Relaxed structures: TiGeSe6

In TiGeSe6, one Ti atom in 4 was replaced by V, Y or Zr. All runs used one cell of 32 atoms, in which the atoms and the lattice relaxed.

TiGeSe6 (P-1), relaxed in r2SCAN+D3(BJ):
{"group": "P-1", "cell": {"a": 3.567, "b": 6.864, "c": 16.113, "alpha": 79.71, "beta": 83.65, "gamma": 74.95}, "sites": [["Ge", "2i", 0.2143, 0.9771, 0.5945], ["Se", "2i", 0.1041, 0.8977, 0.8944], ["Se", "2i", 0.1208, 0.4264, 0.3322], ["Se", "2i", 0.1665, 0.485, 0.1822], ["Se", "2i", 0.3424, 0.2966, 0.0183], ["Se", "2i", 0.374, 0.7854, 0.4664], ["Se", "2i", 0.4046, 0.9474, 0.2429], ["Ti", "2i", 0.2415, 0.7695, 0.7475]]}

TiGeSe6 (P-1), relaxed in rVV10:
{"group": "P-1", "cell": {"a": 3.637, "b": 6.907, "c": 16.369, "alpha": 80.29, "beta": 83.63, "gamma": 74.75}, "sites": [["Ge", "2i", 0.2134, 0.9786, 0.5948], ["Se", "2i", 0.1028, 0.8992, 0.8956], ["Se", "2i", 0.1193, 0.4292, 0.3324], ["Se", "2i", 0.1657, 0.4873, 0.1813], ["Se", "2i", 0.3414, 0.3003, 0.0166], ["Se", "2i", 0.3778, 0.7786, 0.4656], ["Se", "2i", 0.406, 0.9458, 0.2417], ["Ti", "2i", 0.2422, 0.7671, 0.7485]]}

TiGeSe6 (P-1), relaxed in HSE06+D3(BJ):
{"group": "P-1", "cell": {"a": 3.518, "b": 6.64, "c": 15.714, "alpha": 96.5, "beta": 96.41, "gamma": 105.33}, "sites": [["Ge", "2i", 0.191, 0.9778, 0.404], ["Se", "2i", 0.0013, 0.9002, 0.1026], ["Se", "2i", 0.1563, 0.7782, 0.5339], ["Se", "2i", 0.3437, 0.5064, 0.1801], ["Se", "2i", 0.3503, 0.942, 0.7584], ["Se", "2i", 0.359, 0.7019, 0.0148], ["Se", "2i", 0.4499, 0.5664, 0.3327], ["Ti", "2i", 0.0091, 0.7667, 0.251]]}

V substituting for Ti in TiGeSe6 (P-1), 1 in 4, spin-polarized, relaxed in r2SCAN+D3(BJ):
32
Lattice="-6.6329 1.7826 0.0218 -0.001 7.1271 -0.0002 -2.5484 -1.7811 -15.7618" pbc="T T T"
Se -7.19 1.761 -15.447
Se -7.192 5.369 -15.447
Se -8.222 3.565 -14.11
Se -8.26 7.131 -13.975
Se -5.509 1.751 -12.852
Se -5.519 5.379 -12.853
Se -2.269 -0.016 -11.923
Se -2.274 3.579 -11.922
Ti -7.024 3.564 -11.778
V -7.031 7.129 -11.736
Se -5.519 1.763 -10.508
Se -5.523 5.366 -10.51
Ge -7.985 3.564 -9.358
Ge -7.99 7.128 -9.381
Se -2.775 -0.007 -8.426
Se -2.777 3.57 -8.429
Se -6.393 7.128 -7.361
Se -6.392 3.565 -7.348
Ge -1.18 -0.004 -6.404
Ge -1.18 3.568 -6.403
Se -3.666 1.782 -5.237
Se -3.668 5.345 -5.234
Ti -2.164 -0.001 -3.981
Ti -2.164 3.565 -3.98
Se -6.894 3.565 -3.813
Se -6.892 7.128 -3.818
Se -3.669 1.782 -2.862
Se -3.664 5.346 -2.853
Se -0.94 0 -1.661
Se -0.941 3.565 -1.659
Se -2.012 1.781 -0.283
Se -2.037 5.347 -0.293

V substituting for Ti in TiGeSe6 (P-1), 1 in 4, spin-polarized, relaxed in rVV10:
32
Lattice="-6.6617 1.8169 0.0568 -0.0008 7.2647 -0.0003 -2.4772 -1.8152 -16.0271" pbc="T T T"
Se -7.11 1.797 -15.71
Se -7.111 5.471 -15.709
Se -8.192 3.633 -14.331
Se -8.227 7.269 -14.207
Se -5.454 1.783 -13.059
Se -5.465 5.485 -13.061
Se -2.232 -0.014 -12.148
Se -2.238 3.647 -12.148
Ti -6.979 3.633 -11.962
V -6.999 7.267 -11.923
Se -5.468 1.794 -10.658
Se -5.474 5.473 -10.659
Ge -7.983 3.633 -9.486
Ge -7.99 7.266 -9.511
Se -2.794 -0.007 -8.575
Se -2.797 3.639 -8.581
Se -6.336 3.634 -7.43
Se -6.338 7.265 -7.446
Ge -1.145 -0.004 -6.506
Ge -1.145 3.637 -6.506
Se -3.678 1.816 -5.313
Se -3.679 5.449 -5.311
Ti -2.165 -0.002 -4.024
Ti -2.167 3.635 -4.024
Se -6.89 3.635 -3.825
Se -6.889 7.265 -3.831
Se -3.684 1.816 -2.879
Se -3.68 5.449 -2.871
Se -0.919 -0.001 -1.664
Se -0.919 3.635 -1.667
Se -2.059 5.45 -0.259
Se -2.03 1.816 -0.248

V substituting for Ti in TiGeSe6 (P-1), 1 in 4, spin-polarized, relaxed in HSE06+D3(BJ):
32
Lattice="-6.4093 1.7574 0.0357 -0.0003 7.0287 -0.0003 -2.4286 -1.7564 -15.3886" pbc="T T T"
Se -6.907 1.738 -15.124
Se -6.908 5.294 -15.123
Se -7.939 3.516 -13.804
Se -7.968 7.034 -13.685
Se -5.245 1.728 -12.578
Se -5.257 5.302 -12.581
Se -2.2 -0.014 -11.661
Se -2.205 3.528 -11.66
Ti -6.743 3.514 -11.511
V -6.749 7.03 -11.477
Se -5.267 1.738 -10.247
Se -5.271 5.291 -10.249
Ge -7.706 7.029 -9.169
Ge -7.702 3.515 -9.143
Se -2.708 -0.007 -8.226
Se -2.71 3.522 -8.23
Se -6.114 3.515 -7.157
Se -6.115 7.029 -7.173
Ge -1.119 -0.004 -6.23
Ge -1.119 3.519 -6.229
Se -3.578 1.757 -5.112
Se -3.581 5.272 -5.107
Ti -2.098 -0.001 -3.858
Ti -2.098 3.516 -3.858
Se -6.619 3.516 -3.689
Se -6.618 7.029 -3.692
Se -3.594 1.757 -2.754
Se -3.589 5.272 -2.745
Se -0.886 -0.002 -1.572
Se -0.886 3.515 -1.572
Se -1.944 1.756 -0.214
Se -1.965 5.272 -0.222

Y substituting for Ti in TiGeSe6 (P-1), 1 in 4, spin-polarized, relaxed in r2SCAN+D3(BJ):
32
Lattice="-6.7243 1.8318 -0.0617 -0.0055 7.3064 0.0094 -2.7903 -1.8444 -15.8774" pbc="T T T"
Se -7.669 1.85 -15.856
Se -7.663 5.462 -15.854
Se -8.581 0.003 -14.736
Se -8.569 3.673 -13.935
Se -5.456 2.009 -13
Se -5.391 5.338 -12.982
Y -7.135 0.002 -12.112
Se -2.386 0.178 -12.03
Se -2.367 3.466 -12.015
Ti -7.04 3.664 -11.845
Se -5.568 1.886 -10.638
Se -5.531 5.417 -10.625
Ge -8.1 3.642 -9.438
Ge -8.182 7.291 -9.392
Se -2.84 0.016 -8.427
Se -2.838 3.599 -8.386
Se -6.558 3.634 -7.359
Se -6.601 7.295 -7.392
Ge -1.283 -0.01 -6.402
Ge -1.273 3.62 -6.38
Se -3.762 1.822 -5.321
Se -3.773 5.44 -5.322
Ti -2.301 3.64 -3.965
Ti -2.356 7.284 -4.015
Se -7.175 7.316 -3.869
Se -7.171 3.606 -3.814
Se -3.861 1.816 -2.956
Se -3.867 5.46 -2.956
Se -1.171 0.043 -1.716
Se -1.211 3.674 -1.535
Se -2.32 1.798 -0.332
Se -2.317 5.462 -0.276

Y substituting for Ti in TiGeSe6 (P-1), 1 in 4, spin-polarized, relaxed in rVV10:
32
Lattice="-6.7489 1.8489 0.0047 0.01 7.4323 0.0134 -2.6499 -1.8905 -16.0721" pbc="T T T"
Se -7.525 1.869 -16
Se -7.548 5.533 -16.014
Se -8.521 -0.006 -14.84
Se -8.484 3.723 -14.109
Se -5.383 2.032 -13.161
Se -5.291 5.418 -13.122
Y -7.053 -0.012 -12.211
Se -2.312 0.173 -12.201
Se -2.282 3.534 -12.185
Ti -6.959 3.713 -11.967
Se -5.46 1.909 -10.734
Se -5.426 5.485 -10.705
Ge -8.058 3.689 -9.503
Ge -8.134 7.401 -9.449
Se -2.822 0.017 -8.533
Se -2.811 3.663 -8.488
Se -6.445 3.675 -7.379
Se -6.479 7.4 -7.415
Ge -1.195 -0.015 -6.472
Ge -1.176 3.678 -6.449
Se -3.727 1.85 -5.381
Se -3.735 5.53 -5.375
Ti -2.257 3.687 -3.98
Ti -2.309 7.401 -4.034
Se -7.122 3.649 -3.773
Se -7.12 7.415 -3.807
Se -3.842 1.834 -2.954
Se -3.843 5.541 -2.954
Se -1.121 7.423 -1.684
Se -1.15 3.688 -1.491
Se -2.328 1.803 -0.277
Se -2.301 5.552 -0.216

Y substituting for Ti in TiGeSe6 (P-1), 1 in 4, spin-polarized, relaxed in HSE06+D3(BJ):
32
Lattice="-6.5035 1.8075 -0.0307 -0.0094 7.1949 0.0042 -2.6246 -1.8039 -15.4895" pbc="T T T"
Se -7.339 1.837 -15.481
Se -7.324 5.379 -15.493
Se -8.259 0.003 -14.364
Se -8.253 3.615 -13.618
Se -5.196 1.984 -12.716
Se -5.104 5.25 -12.676
Y -6.833 -0.001 -11.819
Se -2.3 0.172 -11.766
Se -2.275 3.413 -11.736
Ti -6.747 3.612 -11.556
Se -5.292 1.864 -10.358
Se -5.256 5.34 -10.329
Ge -7.804 3.596 -9.204
Ge -7.896 7.19 -9.166
Se -2.762 0.026 -8.217
Se -2.758 3.545 -8.18
Se -6.255 3.592 -7.155
Se -6.302 7.198 -7.197
Ge -1.193 -0.001 -6.227
Ge -1.184 3.576 -6.208
Se -3.651 1.805 -5.2
Se -3.664 5.369 -5.203
Ti -2.271 7.186 -3.894
Ti -2.218 3.595 -3.849
Se -6.878 3.574 -3.669
Se -6.881 7.219 -3.723
Se -3.773 5.388 -2.851
Se -3.766 1.799 -2.846
Se -1.111 0.047 -1.608
Se -1.132 3.62 -1.457
Se -2.262 1.786 -0.271
Se -2.25 5.403 -0.221

Zr substituting for Ti in TiGeSe6 (P-1), 1 in 4, relaxed in r2SCAN+D3(BJ):
32
Lattice="-6.6535 1.7998 0.0183 -0.0004 7.1979 0.0001 -2.5663 -1.7996 -15.8817" pbc="T T T"
Se -7.155 1.843 -15.615
Se -7.163 5.359 -15.62
Se -8.229 0.003 -14.425
Se -8.28 3.608 -14.1
Se -5.48 1.873 -13.011
Se -5.452 5.329 -12.993
Se -2.324 0.089 -12.047
Se -2.315 3.508 -12.049
Zr -7.051 7.2 -11.908
Ti -7.005 3.598 -11.835
Se -5.479 1.841 -10.615
Se -5.47 5.36 -10.607
Ge -8.017 3.598 -9.4
Ge -8.069 7.198 -9.336
Se -2.804 0.02 -8.433
Se -2.801 3.578 -8.429
Se -6.433 3.598 -7.354
Se -6.454 7.198 -7.361
Ge -1.202 0.011 -6.409
Ge -1.201 3.586 -6.408
Se -3.691 1.799 -5.255
Se -3.685 5.396 -5.27
Ti -2.198 0.001 -3.993
Ti -2.195 3.596 -3.99
Se -6.954 3.596 -3.822
Se -6.958 7.2 -3.827
Se -3.7 1.798 -2.88
Se -3.722 5.397 -2.909
Se -0.981 3.596 -1.66
Se -0.98 7.199 -1.675
Se -2.058 1.798 -0.304
Se -2.017 5.398 -0.272

Zr substituting for Ti in TiGeSe6 (P-1), 1 in 4, relaxed in rVV10:
32
Lattice="-6.6875 1.8333 0.0525 -0.0003 7.332 0.0002 -2.4986 -1.8334 -16.1342" pbc="T T T"
Se -7.099 1.874 -15.858
Se -7.107 5.46 -15.864
Se -8.226 0.002 -14.627
Se -8.271 3.673 -14.317
Se -5.442 1.908 -13.22
Se -5.413 5.428 -13.203
Se -2.295 0.084 -12.256
Se -2.284 3.58 -12.255
Zr -7.016 7.333 -12.08
Ti -6.976 3.665 -12.014
Se -5.441 1.877 -10.758
Se -5.428 5.457 -10.752
Ge -8.024 3.665 -9.524
Ge -8.076 7.332 -9.461
Se -2.825 0.018 -8.575
Se -2.821 3.646 -8.566
Se -6.378 3.664 -7.435
Se -6.4 7.333 -7.445
Ge -1.161 0.01 -6.509
Ge -1.16 3.654 -6.507
Se -3.698 1.834 -5.329
Se -3.695 5.496 -5.34
Ti -2.199 0.001 -4.037
Ti -2.192 3.663 -4.03
Se -6.948 3.662 -3.832
Se -6.953 7.335 -3.837
Se -3.709 1.832 -2.892
Se -3.73 5.498 -2.92
Se -0.953 0.001 -1.688
Se -0.955 3.662 -1.662
Se -2.078 1.83 -0.274
Se -2.028 5.5 -0.235

Zr substituting for Ti in TiGeSe6 (P-1), 1 in 4, relaxed in HSE06+D3(BJ):
32
Lattice="-6.4362 1.7731 0.0326 0.001 7.0962 0.0001 -2.4477 -1.7746 -15.5085" pbc="T T T"
Se -6.904 1.813 -15.296
Se -6.907 5.284 -15.299
Se -7.967 0.002 -14.09
Se -7.988 3.555 -13.828
Se -5.211 1.849 -12.729
Se -5.179 5.246 -12.711
Se -2.252 0.08 -11.781
Se -2.24 3.465 -11.782
Ti -6.736 3.546 -11.577
Zr -6.765 7.095 -11.634
Se -5.221 1.821 -10.353
Se -5.212 5.274 -10.342
Ge -7.741 3.546 -9.194
Ge -7.789 7.095 -9.119
Se -2.738 0.023 -8.234
Se -2.733 3.525 -8.228
Se -6.157 3.545 -7.171
Se -6.177 7.095 -7.165
Ge -1.138 0.012 -6.236
Ge -1.135 3.534 -6.235
Se -3.604 1.775 -5.134
Se -3.594 5.321 -5.149
Ti -2.136 0.001 -3.873
Ti -2.132 3.546 -3.87
Se -6.687 3.545 -3.696
Se -6.69 7.097 -3.701
Se -3.63 1.773 -2.777
Se -3.646 5.321 -2.8
Se -0.929 3.543 -1.574
Se -0.93 7.096 -1.586
Se -1.994 1.772 -0.235
Se -1.966 5.322 -0.215
